Relaxed structures: P4/nmm LiOH(001) on Pnma SrCO3(101)

4 cells of LiOH(001) on 1 of SrCO3(101), with [110] along [010]; the film is strained by +3.7% and +3.0% in the plane and −3.9% along its normal. The learned potential PET-MAD placed the film on the substrate, for up to three pairs of terminations. DFT then relaxed up to 6 Å on each side of the interface, with the rest of the substrate held and the rest of the film rigid, and the same atoms of each slab alone.

The interface (16 C, 40 H, 40 Li, 88 O and 16 Sr atoms), relaxed in r2SCAN+rVV10:
200
Lattice="5.1074 0 0 0 10.2787 0 0 0 51.84" pbc="T T F"
O 2.699 10.059 6.688
O 4.949 10.053 6.692
C 3.825 0.295 7.009
Sr 1.27 1.914 7.17
O 0.164 4.204 7.515
O 2.385 4.184 7.541
O 3.827 1.422 7.669
C 1.277 4.77 7.79
Sr 1.274 8.334 7.827
O 1.282 5.925 8.399
O 3.829 7.765 8.527
Sr 3.829 5.321 9.31
C 3.829 8.764 9.332
O 1.277 1.886 9.605
O 2.717 9.292 9.711
O 4.94 9.289 9.716
C 1.278 3.012 10.238
Sr 3.83 1.368 10.27
O 2.391 3.546 10.587
O 0.164 3.553 10.575
O 2.717 6.633 11.464
O 4.944 6.63 11.469
C 3.831 7.151 11.85
Sr 1.277 8.806 11.799
O 0.158 0.875 12.335
O 2.395 0.875 12.335
O 3.831 8.241 12.54
Sr 1.277 4.817 12.608
C 1.277 1.408 12.709
O 3.831 4.31 13.39
O 1.277 2.426 13.501
C 3.831 5.328 14.183
Sr 3.831 1.919 14.283
O 1.277 8.774 14.351
O 2.712 5.861 14.556
O 4.949 5.861 14.556
C 1.277 9.864 15.042
Sr 3.831 8.209 15.093
O 0.158 0.116 15.417
O 2.395 0.116 15.417
O 2.712 3.217 16.312
O 4.949 3.217 16.312
Sr 1.277 5.403 16.636
C 3.831 3.748 16.687
O 0.158 7.751 17.173
O 2.395 7.751 17.173
Sr 1.277 1.415 17.445
O 3.831 4.838 17.378
C 1.277 8.283 17.546
O 3.831 0.907 18.227
O 1.277 9.302 18.338
C 3.831 1.925 19.02
Sr 3.831 8.794 19.12
O 1.277 5.37 19.188
O 2.712 2.458 19.393
O 4.949 2.458 19.393
Sr 3.832 4.813 19.901
C 1.275 6.455 19.884
O 0.16 6.982 20.254
O 2.389 6.98 20.264
O 2.712 10.08 21.14
O 4.939 10.057 21.189
C 3.822 0.322 21.533
Sr 1.276 1.961 21.457
O 2.405 4.328 21.982
O 0.181 4.355 21.96
O 3.823 1.417 22.209
Sr 1.271 8.267 22.347
C 1.296 4.861 22.361
O 3.832 7.647 23.145
O 1.301 5.847 23.185
Sr 3.861 5.273 23.865
C 3.829 8.699 23.904
O 1.276 1.719 24.041
O 2.721 9.296 24.153
O 4.938 9.17 24.348
C 1.333 2.9 24.558
Sr 3.868 1.236 24.746
O 2.481 3.401 24.837
O 0.244 3.532 24.811
H 5.044 7.811 25.933
H 2.231 9.839 25.965
H 2.273 4.478 26.256
H 4.966 2.916 26.375
O 4.913 7.478 26.83
O 2.412 10.194 26.851
O 4.803 2.328 27.132
O 2.362 4.902 27.124
Li 3.654 8.792 27.636
Li 1.063 1.085 27.74
Li 1.081 6.229 27.659
Li 3.635 6.231 27.677
Li 1.088 8.79 27.691
Li 3.593 1.072 27.915
Li 1.065 3.678 28.03
Li 3.582 3.659 28.012
O 2.37 7.555 28.456
O 4.918 10.033 28.51
O 4.895 5.02 28.617
O 2.3 2.299 28.692
H 2.376 7.55 29.417
H 4.959 9.958 29.467
H 2.222 2.22 29.646
H 4.902 5.152 29.569
H 4.869 2.347 29.976
H 2.339 4.986 29.977
H 4.879 7.502 29.975
H 2.331 10.054 29.976
O 4.885 2.368 30.937
O 2.331 4.938 30.937
O 4.885 7.508 30.937
O 2.331 10.077 30.937
Li 1.053 1.082 31.724
Li 3.607 1.083 31.727
Li 1.054 3.653 31.727
Li 3.606 3.652 31.724
Li 1.053 6.222 31.724
Li 3.607 6.223 31.727
Li 1.054 8.792 31.727
Li 3.606 8.791 31.724
O 2.331 2.369 32.513
O 4.884 4.938 32.513
O 2.331 7.508 32.513
O 4.884 10.078 32.513
H 2.33 2.37 33.477
H 4.884 4.939 33.477
H 2.33 7.509 33.477
H 4.884 10.079 33.477
H 4.886 2.37 33.9
H 2.333 4.939 33.9
H 4.886 7.509 33.9
H 2.333 10.079 33.9
O 4.885 2.368 34.864
O 2.331 4.938 34.864
O 4.885 7.508 34.864
O 2.331 10.077 34.864
Li 1.053 1.082 35.651
Li 3.607 1.083 35.654
Li 1.054 3.653 35.654
Li 3.606 3.652 35.651
Li 1.053 6.222 35.651
Li 3.607 6.223 35.654
Li 1.054 8.792 35.654
Li 3.606 8.791 35.651
O 2.331 2.369 36.44
O 4.884 4.938 36.44
O 2.331 7.508 36.44
O 4.884 10.078 36.44
H 2.33 2.37 37.404
H 4.884 4.939 37.404
H 2.33 7.509 37.404
H 4.884 10.079 37.404
H 4.886 2.37 37.826
H 2.333 4.939 37.826
H 4.886 7.509 37.826
H 2.333 10.079 37.826
O 4.885 2.368 38.79
O 2.331 4.938 38.79
O 4.885 7.508 38.79
O 2.331 10.077 38.79
Li 1.053 1.082 39.578
Li 3.607 1.083 39.58
Li 1.054 3.653 39.58
Li 3.606 3.652 39.578
Li 1.053 6.222 39.578
Li 3.607 6.223 39.58
Li 1.054 8.792 39.58
Li 3.606 8.791 39.578
O 2.331 2.369 40.366
O 4.884 4.938 40.366
O 2.331 7.508 40.366
O 4.884 10.078 40.366
H 2.322 2.367 41.326
H 4.876 4.936 41.326
H 2.322 7.506 41.326
H 4.876 10.076 41.326
H 4.883 2.363 41.739
H 2.329 4.933 41.739
H 4.883 7.502 41.739
H 2.329 10.072 41.739
O 4.892 2.368 42.699
O 2.338 4.938 42.699
O 4.892 7.507 42.699
O 2.338 10.077 42.699
Li 1.058 1.083 43.491
Li 3.613 1.084 43.492
Li 1.06 3.654 43.492
Li 3.612 3.652 43.491
Li 1.058 6.222 43.491
Li 3.613 6.223 43.492
Li 1.06 8.793 43.492
Li 3.612 8.792 43.491
O 2.338 2.369 44.285
O 4.891 4.938 44.285
O 2.338 7.508 44.285
O 4.891 10.078 44.285
H 2.334 2.361 45.243
H 4.888 4.931 45.243
H 2.334 7.501 45.243
H 4.888 10.07 45.243

The strained slab of P4/nmm LiOH(001) alone (40 H, 40 Li and 40 O atoms), relaxed in r2SCAN+rVV10:
120
Lattice="5.1074 0 0 0 10.2787 0 0 0 33.6" pbc="T T F"
H 4.89 2.361 7.189
H 2.333 4.927 7.192
H 4.886 7.493 7.19
H 2.333 10.066 7.188
O 4.887 2.359 8.149
O 4.886 7.497 8.149
O 2.333 10.067 8.147
O 2.333 4.928 8.151
Li 1.056 1.074 8.938
Li 3.61 1.073 8.936
Li 1.056 3.643 8.941
Li 3.61 3.643 8.938
Li 1.056 6.213 8.94
Li 3.609 6.213 8.94
Li 1.056 8.783 8.938
Li 3.609 8.783 8.937
O 2.335 2.358 9.73
O 4.888 4.928 9.731
O 2.334 7.498 9.73
O 4.888 10.068 9.728
H 2.33 2.354 10.691
H 4.879 4.925 10.693
H 2.326 7.498 10.691
H 4.879 10.066 10.69
H 4.88 2.369 11.125
H 2.325 4.939 11.125
H 4.88 7.508 11.125
H 2.324 10.078 11.125
O 4.886 2.371 12.086
O 2.333 4.94 12.086
O 4.886 7.51 12.086
O 2.333 10.08 12.086
Li 1.054 1.085 12.874
Li 3.609 1.086 12.876
Li 1.055 3.655 12.876
Li 3.608 3.655 12.874
Li 1.054 6.224 12.874
Li 3.609 6.225 12.876
Li 1.055 8.795 12.876
Li 3.608 8.794 12.874
O 2.332 2.371 13.662
O 4.886 4.941 13.662
O 2.332 7.511 13.662
O 4.886 10.08 13.662
H 2.331 2.372 14.626
H 4.885 4.942 14.626
H 2.331 7.511 14.626
H 4.885 10.081 14.626
H 4.888 2.372 15.049
H 2.334 4.942 15.049
H 4.888 7.511 15.049
H 2.334 10.081 15.049
O 4.886 2.371 16.013
O 2.333 4.94 16.013
O 4.886 7.51 16.013
O 2.333 10.08 16.013
Li 1.054 1.085 16.8
Li 3.609 1.086 16.803
Li 1.055 3.655 16.803
Li 3.608 3.655 16.8
Li 1.054 6.224 16.8
Li 3.609 6.225 16.803
Li 1.055 8.795 16.803
Li 3.608 8.794 16.8
O 2.332 2.371 17.589
O 4.886 4.941 17.589
O 2.332 7.511 17.589
O 4.886 10.08 17.589
H 2.331 2.372 18.553
H 4.885 4.942 18.553
H 2.331 7.511 18.553
H 4.885 10.081 18.553
H 4.888 2.372 18.976
H 2.334 4.942 18.976
H 4.888 7.511 18.976
H 2.334 10.081 18.976
O 4.886 2.371 19.939
O 2.333 4.94 19.939
O 4.886 7.51 19.939
O 2.333 10.08 19.939
Li 1.054 1.085 20.727
Li 3.609 1.086 20.73
Li 1.055 3.655 20.73
Li 3.608 3.655 20.727
Li 1.054 6.224 20.727
Li 3.609 6.225 20.73
Li 1.055 8.795 20.73
Li 3.608 8.794 20.727
O 2.332 2.371 21.515
O 4.886 4.941 21.515
O 2.332 7.511 21.515
O 4.886 10.08 21.515
H 2.323 2.369 22.475
H 4.877 4.939 22.475
H 2.323 7.508 22.475
H 4.877 10.078 22.475
H 4.885 2.365 22.888
H 2.331 4.935 22.888
H 4.885 7.505 22.888
H 2.331 10.074 22.888
O 4.894 2.37 23.848
O 2.34 4.94 23.848
O 4.894 7.51 23.848
O 2.34 10.079 23.848
Li 1.06 1.085 24.64
Li 3.615 1.087 24.641
Li 1.061 3.656 24.641
Li 3.613 3.655 24.64
Li 1.06 6.224 24.64
Li 3.615 6.226 24.641
Li 1.061 8.796 24.641
Li 3.613 8.794 24.64
O 2.339 2.371 25.434
O 4.893 4.941 25.434
O 2.339 7.51 25.434
O 4.893 10.08 25.434
H 2.336 2.364 26.392
H 4.89 4.934 26.392
H 2.336 7.503 26.392
H 4.89 10.073 26.392
